Relaxed structures from a DFT study of B on Si's site next to interstitial F in SiC (P63mc)

They can include metastable forms and reference structures, such as a clean host or a free molecule. Learned potentials proposed many of the starting structures, and made any amorphous part.

A periodic cell (BC80FSi79, charge -2), relaxed in r2SCAN:
161
Lattice="-6.1558 10.6621 0 7.6947 -2.6655 -10.0771 -12.3115 -5.3311 0" pbc="T T T"
Si 0.012 -5.372 -10.07
Si 1.539 -2.643 -10.052
Si -7.675 2.652 -10.053
Si -1.561 2.652 -10.054
Si -3.093 5.287 -10.071
B -4.617 2.65 -10.049
C -4.617 2.66 -8.29
C -6.157 -5.332 -8.191
C -3.077 -5.333 -8.197
C -7.694 -2.662 -8.192
C -4.615 -2.664 -8.192
C -1.536 -2.664 -8.192
C 1.54 -2.65 -8.166
C 4.614 -2.669 -8.192
C -9.239 -0.002 -8.189
C -6.157 0.004 -8.196
C -3.075 0.003 -8.192
C 0.002 0 -8.184
C 3.077 0.002 -8.194
C -10.776 2.662 -8.19
C -7.71 2.656 -8.166
C -1.526 2.657 -8.166
C 1.537 2.664 -8.189
C -6.159 5.332 -8.178
C -3.076 5.331 -8.177
C -0.002 5.33 -8.187
Si -4.613 -6.222 -7.563
Si -6.155 -3.552 -7.555
Si -3.074 -3.557 -7.565
Si 0.002 -3.557 -7.557
Si -7.69 -0.879 -7.565
Si -4.617 -0.879 -7.568
Si -1.543 -0.885 -7.562
Si 4.612 -0.892 -7.563
Si -6.133 1.792 -7.589
Si -3.103 1.792 -7.589
Si 3.076 1.777 -7.562
Si -7.695 4.437 -7.556
Si -4.619 4.41 -7.593
Si -1.543 4.437 -7.556
Si 1.537 4.441 -7.557
Si -3.081 7.104 -7.554
Si -0.003 7.107 -7.557
Si 1.538 -0.883 -7.545
Si -9.237 1.774 -7.548
Si -0.002 1.774 -7.548
C -7.705 -6.225 -5.678
C -9.243 -3.558 -5.676
C -6.157 -3.553 -5.666
C -3.07 -3.56 -5.678
C -10.775 -0.89 -5.66
C -7.697 -0.879 -5.677
C -4.617 -0.881 -5.68
C -1.54 -0.888 -5.663
C 1.538 -0.885 -5.654
C -12.314 1.778 -5.66
C -9.241 1.776 -5.655
C -6.153 1.781 -5.676
C -3.084 1.782 -5.675
C -0.001 1.774 -5.655
C -10.767 4.438 -5.678
C -7.698 4.442 -5.661
C -4.618 4.436 -5.676
C -1.538 4.443 -5.659
C -6.154 7.108 -5.661
C -3.078 7.108 -5.657
Si -6.156 -5.348 -5.05
Si -4.601 -2.658 -5.05
Si -9.23 -5.329 -5.025
Si -7.71 -2.658 -5.048
Si -1.538 -2.669 -5.039
Si -12.312 0.001 -5.035
Si -9.233 0.001 -5.034
Si -6.155 0.004 -5.042
Si -3.082 0.006 -5.045
Si -0.001 -0.001 -5.031
Si -13.851 2.669 -5.028
Si -10.774 2.67 -5.027
Si -7.692 2.664 -5.042
Si -4.62 2.665 -5.045
Si -1.545 2.664 -5.044
Si 1.537 2.661 -5.034
Si -9.237 5.331 -5.029
Si -6.155 5.326 -5.044
Si -3.083 5.327 -5.044
Si -4.616 7.997 -5.035
C -7.772 -2.629 -3.207
C -4.539 -2.628 -3.21
C -6.156 0.004 -3.156
C -3.07 0.014 -3.153
C -7.695 2.663 -3.151
C -4.618 2.666 -3.151
C -1.544 2.668 -3.151
C -12.313 5.248 -3.218
C -6.155 5.329 -3.152
C -3.081 5.328 -3.151
C -7.678 7.994 -3.151
C -9.232 -5.335 -3.145
C -10.791 -2.668 -3.148
C -12.313 0.001 -3.148
C -9.242 0.01 -3.146
C -0.001 -0.001 -3.144
C -13.853 2.657 -3.14
C -10.772 2.662 -3.139
C -9.235 5.327 -3.147
C -4.613 7.993 -3.147
Si -10.761 -4.449 -2.515
Si -7.654 -4.446 -2.475
Si -12.317 -1.777 -2.52
Si -9.248 -1.771 -2.531
Si -6.155 -1.807 -2.514
Si -3.063 -1.772 -2.536
Si -13.853 0.891 -2.517
Si -10.772 0.896 -2.514
Si -7.688 0.884 -2.519
Si -4.623 0.884 -2.522
Si -1.538 0.892 -2.519
Si -15.386 3.559 -2.512
Si -12.311 3.563 -2.491
Si -9.233 3.559 -2.514
Si -6.158 3.552 -2.522
Si -3.082 3.553 -2.521
Si -10.812 6.215 -2.476
Si -7.706 6.213 -2.518
Si -4.619 6.217 -2.52
Si -6.15 8.88 -2.518
F -6.155 -3.545 -1.891
C -10.766 -4.449 -0.62
C -12.312 -1.776 -0.625
C -9.231 -1.783 -0.629
C -6.154 -1.709 -0.575
C -13.844 0.904 -0.624
C -10.776 0.902 -0.622
C -7.694 0.896 -0.621
C -4.612 0.899 -0.623
C -1.539 0.886 -0.623
C -15.398 3.543 -0.619
C -9.225 3.547 -0.619
C -6.156 3.553 -0.625
C -3.074 3.561 -0.625
C -12.31 3.659 -0.588
C -7.702 6.214 -0.62
C -4.62 6.215 -0.624
C -9.237 8.875 -0.63
C -6.157 8.881 -0.623
C -13.82 6.128 -0.536
C -10.803 6.128 -0.537
Si -10.765 -2.67 -0.008
Si -15.382 0.011 -0.002
Si -12.31 0.007 -0.004
Si -9.233 -0.001 -0.007
Si -3.083 -0.012 -0.007
Si -13.822 2.709 -0.009
Si -10.798 2.706 -0.007
Si -7.7 2.665 0
Si -4.614 2.67 -0.005
Si -1.538 2.665 -0.002
Si -18.462 5.328 -0.003
Si -6.164 5.331 -0.003
Si -7.703 7.991 -0.005
Si -4.616 7.994 -0.001
